Relaxed crystal structures

AlF3 (Pm-3m), relaxed in r2SCAN0:
{"group": "Pm-3m", "cell": {"a": 3.572}, "sites": [["Al", "1a", 0, 0, 0], ["F", "3d", 0.5, 0, 0]]}

AuAl7F24 (I4/m), relaxed in r2SCAN0:
{"group": "I4/m", "cell": {"a": 7.122, "c": 14.905}, "sites": [["Au", "2a", 0, 0, 0], ["Al", "2b", 0, 0, 0.5], ["Al", "4c", 0, 0.5, 0], ["Al", "4e", 0, 0, 0.2632], ["Al", "4d", 0, 0.5, 0.25], ["F", "8h", 0.2598, 0.0725, 0], ["F", "8h", 0.7514, 0.5519, 0], ["F", "16i", 0.2539, -0.0288, 0.2623], ["F", "4e", 0, 0, 0.1511], ["F", "4e", 0, 0, 0.382], ["F", "8g", 0, 0.5, 0.1217]]}

AuAl7F24 (P-1), no spin, relaxed in r2SCAN0:
{"group": "P-1", "cell": {"a": 7.009, "b": 6.991, "c": 8.978, "alpha": 64.94, "beta": 62.3, "gamma": 87.1}, "sites": [["Au", "1a", 0, 0, 0], ["Al", "1d", 0.5, 0, 0], ["Al", "1c", 0, 0.5, 0], ["Al", "1e", 0.5, 0.5, 0], ["Al", "2i", -0.2468, -0.2664, 0.5162], ["Al", "2i", 0.2555, -0.2496, 0.5003], ["F", "2i", 0.2839, 0.1, -0.0494], ["F", "2i", 0.2273, 0.4289, 0.0417], ["F", "2i", -0.1024, 0.2252, 0.0705], ["F", "2i", 0.5777, 0.267, -0.0415], ["F", "2i", -0.053, -0.2283, 0.2982], ["F", "2i", 0.3387, -0.0734, 0.2482], ["F", "2i", -0.1705, 0.4315, 0.2457], ["F", "2i", 0.4249, 0.3381, 0.24], ["F", "2i", -0.0264, -0.3079, 0.5734], ["F", "2i", -0.4712, -0.2081, 0.4615], ["F", "2i", -0.2069, 0.0154, 0.4625], ["F", "2i", -0.3182, -0.5422, 0.5698]]}

MnAl7F24 (P-1), relaxed in r2SCAN0:
{"group": "P-1", "cell": {"a": 6.993, "b": 7.026, "c": 8.827, "alpha": 64.44, "beta": 64.28, "gamma": 88.49}, "sites": [["Mn", "1a", 0, 0, 0], ["Al", "1d", 0.5, 0, 0], ["Al", "1c", 0, 0.5, 0], ["Al", "1e", 0.5, 0.5, 0], ["Al", "2i", -0.2517, -0.2547, 0.5071], ["Al", "2i", 0.2505, -0.2519, 0.5009], ["F", "2i", 0.2738, 0.0747, -0.0455], ["F", "2i", 0.2305, 0.432, 0.0408], ["F", "2i", -0.0805, 0.2345, 0.0534], ["F", "2i", 0.5654, 0.2672, -0.0377], ["F", "2i", -0.0805, -0.1816, 0.2674], ["F", "2i", 0.3357, -0.085, 0.2486], ["F", "2i", -0.1645, 0.4234, 0.2496], ["F", "2i", 0.4191, 0.3381, 0.2462], ["F", "2i", -0.0227, -0.3097, 0.5496], ["F", "2i", -0.4793, -0.1965, 0.462], ["F", "2i", -0.198, 0.0184, 0.4647], ["F", "2i", -0.3111, -0.5261, 0.5493]]}

AgAl7F24 (P-1), relaxed in r2SCAN0:
{"group": "P-1", "cell": {"a": 7.024, "b": 7.024, "c": 8.883, "alpha": 63.61, "beta": 63.81, "gamma": 87.62}, "sites": [["Ag", "1a", 0, 0, 0], ["Al", "1d", 0.5, 0, 0], ["Al", "1c", 0, 0.5, 0], ["Al", "1e", 0.5, 0.5, 0], ["Al", "2i", -0.2534, -0.2558, 0.5098], ["Al", "2i", 0.2498, -0.2521, 0.5004], ["F", "2i", 0.2996, 0.1049, -0.0637], ["F", "2i", 0.2297, 0.4254, 0.0429], ["F", "2i", -0.1002, 0.232, 0.0723], ["F", "2i", 0.5778, 0.2676, -0.0373], ["F", "2i", -0.0682, -0.1922, 0.2718], ["F", "2i", 0.3258, -0.0806, 0.2504], ["F", "2i", -0.1633, 0.4341, 0.2484], ["F", "2i", 0.4235, 0.337, 0.2457], ["F", "2i", -0.0263, -0.3077, 0.5554], ["F", "2i", -0.4774, -0.2001, 0.459], ["F", "2i", -0.2014, 0.0203, 0.4605], ["F", "2i", -0.3087, -0.5283, 0.5532]]}

AgAl7F24 (P-1), no spin, relaxed in r2SCAN0:
{"group": "P-1", "cell": {"a": 6.996, "b": 6.985, "c": 8.935, "alpha": 64.69, "beta": 63, "gamma": 87.45}, "sites": [["Ag", "1a", 0, 0, 0], ["Al", "1d", 0.5, 0, 0], ["Al", "1c", 0, 0.5, 0], ["Al", "1e", 0.5, 0.5, 0], ["Al", "2i", -0.2489, -0.2633, 0.514], ["Al", "2i", 0.2534, -0.2503, 0.5002], ["F", "2i", 0.2854, 0.0988, -0.0549], ["F", "2i", 0.2278, 0.4293, 0.0414], ["F", "2i", -0.0987, 0.2242, 0.0684], ["F", "2i", 0.5757, 0.2672, -0.0405], ["F", "2i", -0.0642, -0.2153, 0.2907], ["F", "2i", 0.3351, -0.0762, 0.2478], ["F", "2i", -0.1682, 0.4293, 0.2458], ["F", "2i", 0.4234, 0.3376, 0.2415], ["F", "2i", -0.0259, -0.3134, 0.5679], ["F", "2i", -0.4754, -0.2023, 0.4631], ["F", "2i", -0.2013, 0.0164, 0.4637], ["F", "2i", -0.3193, -0.5386, 0.5654]]}

MnAl5F18 (P-1), relaxed in r2SCAN0:
{"group": "P-1", "cell": {"a": 6.21, "b": 6.215, "c": 8.025, "alpha": 75.02, "beta": 75.11, "gamma": 70.17}, "sites": [["Mn", "1a", 0, 0, 0], ["Al", "1e", 0.5, 0.5, 0], ["Al", "2i", 0.1684, 0.1706, 0.3387], ["Al", "2i", 0.3352, 0.3363, 0.6651], ["F", "2i", 0.0486, 0.14, 0.1752], ["F", "2i", 0.288, 0.2118, 0.5033], ["F", "2i", 0.3717, 0.4519, 0.8362], ["F", "2i", -0.2767, 0.2426, -0.0296], ["F", "2i", -0.0716, 0.4334, 0.3645], ["F", "2i", 0.4069, -0.0945, 0.3112], ["F", "2i", 0.1657, 0.1681, -0.1706], ["F", "2i", 0.3379, 0.3381, 0.1742], ["F", "1h", 0.5, 0.5, 0.5], ["F", "1b", 0, 0, 0.5]]}

MnAl7F24 (P-1), relaxed in r2SCAN0:
{"group": "P-1", "cell": {"a": 9.795, "b": 10.075, "c": 7.026, "alpha": 87.76, "beta": 89.97, "gamma": 90}, "sites": [["Mn", "1a", 0, 0, 0], ["Mn", "1e", 0.5, 0.5, 0], ["Al", "1d", 0.5, 0, 0], ["Al", "1c", 0, 0.5, 0], ["Al", "1b", 0, 0, 0.5], ["Al", "1h", 0.5, 0.5, 0.5], ["Al", "1f", 0.5, 0, 0.5], ["Al", "1g", 0, 0.5, 0.5], ["Al", "2i", 0.2509, 0.2536, -0.003], ["Al", "2i", -0.2461, 0.2494, -0.0031], ["Al", "2i", 0.2509, 0.2509, 0.4989], ["Al", "2i", -0.249, 0.2492, 0.4986], ["F", "2i", 0.1058, 0.1624, -0.0539], ["F", "2i", 0.4022, 0.3492, 0.0484], ["F", "2i", 0.1541, 0.4051, -0.0321], ["F", "2i", 0.3544, 0.1065, 0.0302], ["F", "2i", -0.1484, 0.1003, 0.0525], ["F", "2i", -0.3394, 0.3923, -0.0588], ["F", "2i", -0.0959, 0.3483, 0.0343], ["F", "2i", -0.3923, 0.1436, -0.0349], ["F", "2i", 0.3602, 0.3917, 0.448], ["F", "2i", 0.1411, 0.1102, 0.5488], ["F", "2i", 0.1097, 0.3592, 0.5337], ["F", "2i", 0.3916, 0.1416, 0.4647], ["F", "2i", -0.1419, 0.3917, 0.4668], ["F", "2i", -0.357, 0.1073, 0.531], ["F", "2i", -0.3912, 0.3564, 0.5448], ["F", "2i", -0.1072, 0.142, 0.4505], ["F", "2i", 0.0537, 0.0017, 0.2602], ["F", "2i", 0.5532, 0.5026, 0.2598], ["F", "2i", 0.5332, 0.0003, 0.2497], ["F", "2i", 0.0334, 0.5019, 0.2496], ["F", "2i", 0.2127, 0.2473, 0.2483], ["F", "2i", -0.2868, 0.2564, 0.2468], ["F", "2i", -0.2942, -0.2596, 0.2525], ["F", "2i", 0.2054, -0.2374, 0.2518]]}

PtAl7F24 (P-1), relaxed in r2SCAN0:
{"group": "P-1", "cell": {"a": 6.999, "b": 7.05, "c": 8.918, "alpha": 62.97, "beta": 64.1, "gamma": 88.23}, "sites": [["Pt", "1a", 0, 0, 0], ["Al", "1d", 0.5, 0, 0], ["Al", "1c", 0, 0.5, 0], ["Al", "1e", 0.5, 0.5, 0], ["Al", "2i", -0.2551, -0.2518, 0.5097], ["Al", "2i", 0.2484, -0.2568, 0.5023], ["F", "2i", 0.2942, 0.1024, -0.0627], ["F", "2i", 0.2292, 0.4176, 0.0471], ["F", "2i", -0.117, 0.2361, 0.0867], ["F", "2i", 0.5766, 0.2673, -0.0376], ["F", "2i", -0.0672, -0.1785, 0.2667], ["F", "2i", 0.3277, -0.0849, 0.2496], ["F", "2i", -0.1597, 0.4458, 0.2481], ["F", "2i", 0.4258, 0.3371, 0.2459], ["F", "2i", -0.0274, -0.3087, 0.5528], ["F", "2i", -0.4774, -0.1978, 0.4576], ["F", "2i", -0.2009, 0.0231, 0.4628], ["F", "2i", -0.3083, -0.5237, 0.5501]]}

PtAl7F24 (C2/m), relaxed in r2SCAN:
{"group": "C2/m", "cell": {"a": 10.222, "b": 7.314, "c": 11.402, "beta": 117.27}, "sites": [["Pt", "2a", 0, 0, 0], ["Al", "2b", 0, 0.5, 0], ["Al", "4i", 0.1308, 0, -0.2568], ["Al", "4i", 0.2484, 0, -0.5038], ["Al", "4i", 0.3825, 0, -0.7438], ["F", "4i", 0.1264, 0, -0.1068], ["F", "4i", 0.1561, 0, -0.4011], ["F", "4i", 0.3475, 0, -0.5997], ["F", "4i", 0.4035, 0, -0.8945], ["F", "4i", 0.1833, 0, 0.1658], ["F", "4i", 0.5762, 0, -0.6436], ["F", "4i", -0.07, 0, 0.6464], ["F", "4i", 0.3314, 0, -0.1541], ["F", "4g", 0, 0.2638, 0], ["F", "8j", 0.124, 0.2518, -0.2585], ["F", "4f", 0.25, 0.25, 0.5]]}

PtAl7F24 (P-1), relaxed in r2SCAN:
{"group": "P-1", "cell": {"a": 6.287, "b": 8.024, "c": 8.022, "alpha": 100.79, "beta": 103.52, "gamma": 75.41}, "sites": [["Pt", "1a", 0, 0, 0], ["Al", "1g", 0, 0.5, 0.5], ["Al", "2i", 0.2554, 0.3883, 0.1328], ["Al", "2i", 0.5173, 0.7492, 0.2536], ["Al", "2i", 0.7492, 0.1305, 0.3836], ["F", "2i", 0.1234, 0.2239, 0.1367], ["F", "2i", 0.3951, 0.5622, 0.1548], ["F", "2i", 0.6144, 0.9465, 0.3533], ["F", "2i", 0.9063, 0.2978, 0.4072], ["F", "2i", -0.161, 0.0175, 0.1852], ["F", "2i", 0.6391, 0.2204, 0.5745], ["F", "2i", 0.3471, 0.2872, -0.0704], ["F", "2i", 0.153, 0.4876, 0.3319], ["F", "2i", 0.2839, -0.1151, 0.1359], ["F", "2i", 0.7528, 0.6192, 0.3739], ["F", "2i", 0.5144, 0.2633, 0.256], ["F", "1b", 0, 0, 0.5], ["F", "1c", 0, 0.5, 0]]}

PtAl7F24 (C2/m), relaxed in r2SCAN0:
{"group": "C2/m", "cell": {"a": 10.093, "b": 7.264, "c": 11.41, "beta": 116.9}, "sites": [["Pt", "2a", 0, 0, 0], ["Al", "2b", 0, 0.5, 0], ["Al", "4i", 0.1273, 0, -0.2603], ["Al", "4i", 0.2475, 0, -0.5027], ["Al", "4i", 0.382, 0, -0.7424], ["F", "4i", 0.0227, 0, -0.1762], ["F", "4i", 0.225, 0, -0.3551], ["F", "4i", 0.2809, 0, -0.6445], ["F", "4i", 0.4691, 0, -0.8527], ["F", "4i", 0.2143, 0, 0.1057], ["F", "4i", 0.5551, 0, -0.6008], ["F", "4i", -0.0503, 0, 0.5929], ["F", "4i", 0.3022, 0, -0.1093], ["F", "4g", 0, 0.2636, 0], ["F", "8j", 0.1261, 0.2522, -0.259], ["F", "4f", 0.25, 0.25, 0.5]]}

PtAl7F24 (P-1), relaxed in r2SCAN0:
{"group": "P-1", "cell": {"a": 6.171, "b": 6.202, "c": 11.389, "alpha": 111.82, "beta": 111.55, "gamma": 70.93}, "sites": [["Pt", "1a", 0, 0, 0], ["Al", "1e", 0.5, 0.5, 0], ["Al", "2i", 0.1301, 0.1265, -0.26], ["Al", "2i", 0.2478, 0.2473, -0.503], ["Al", "2i", 0.3851, 0.3774, -0.7433], ["F", "2i", 0.0492, 0.0033, -0.1742], ["F", "2i", 0.2134, 0.2368, -0.3551], ["F", "2i", 0.27, 0.2904, -0.6452], ["F", "2i", 0.497, 0.4382, -0.8545], ["F", "2i", 0.2508, 0.1733, 0.1072], ["F", "2i", 0.5423, 0.567, -0.6019], ["F", "2i", -0.0638, -0.0361, 0.5942], ["F", "2i", 0.3378, 0.2727, -0.111], ["F", "2i", -0.2195, 0.3067, -0.0044], ["F", "2i", -0.118, 0.3889, -0.2386], ["F", "2i", 0.3682, -0.1343, -0.2808], ["F", "1g", 0, 0.5, 0.5], ["F", "1f", 0.5, 0, 0.5]]}

PtAl7F24 (P-1), relaxed in r2SCAN0:
{"group": "P-1", "cell": {"a": 10.172, "b": 6.993, "c": 11.021, "alpha": 91.66, "beta": 118.07, "gamma": 86.58}, "sites": [["Pt", "1a", 0, 0, 0], ["Pt", "1e", 0.5, 0.5, 0], ["Al", "1d", 0.5, 0, 0], ["Al", "1c", 0, 0.5, 0], ["Al", "2i", 0.1317, -0.0047, -0.2554], ["Al", "2i", 0.2481, -0.0023, -0.5043], ["Al", "2i", 0.3817, -0.0017, -0.7447], ["Al", "2i", 0.6269, 0.5047, -0.2589], ["Al", "2i", 0.7475, 0.502, -0.5031], ["Al", "2i", 0.8812, 0.4988, -0.7445], ["F", "2i", 0.126, -0.0632, -0.107], ["F", "2i", 0.1561, 0.0426, -0.4003], ["F", "2i", 0.3456, -0.05, -0.602], ["F", "2i", 0.402, 0.0423, -0.8969], ["F", "2i", 0.1848, 0.0611, 0.1609], ["F", "2i", 0.5763, -0.0442, -0.644], ["F", "2i", -0.0695, 0.0418, 0.6488], ["F", "2i", 0.333, -0.0556, -0.1521], ["F", "2i", 0.5255, 0.5728, -0.1741], ["F", "2i", 0.726, 0.4563, -0.3532], ["F", "2i", 0.7765, 0.5437, -0.6493], ["F", "2i", 0.9709, 0.4476, -0.8533], ["F", "2i", 0.7146, 0.441, 0.1021], ["F", "2i", 0.0541, 0.5441, -0.6001], ["F", "2i", 0.45, 0.4519, 0.5945], ["F", "2i", 0.8029, 0.5486, -0.106], ["F", "2i", -0.027, 0.2626, -0.0653], ["F", "2i", 0.4621, 0.2375, -0.064], ["F", "2i", 0.1483, 0.2502, -0.2116], ["F", "2i", 0.2272, 0.249, -0.5432], ["F", "2i", 0.397, 0.245, -0.692], ["F", "2i", 0.6466, 0.2521, -0.2098], ["F", "2i", 0.7283, 0.2511, -0.5424], ["F", "2i", 0.8994, 0.2535, -0.6933]]}
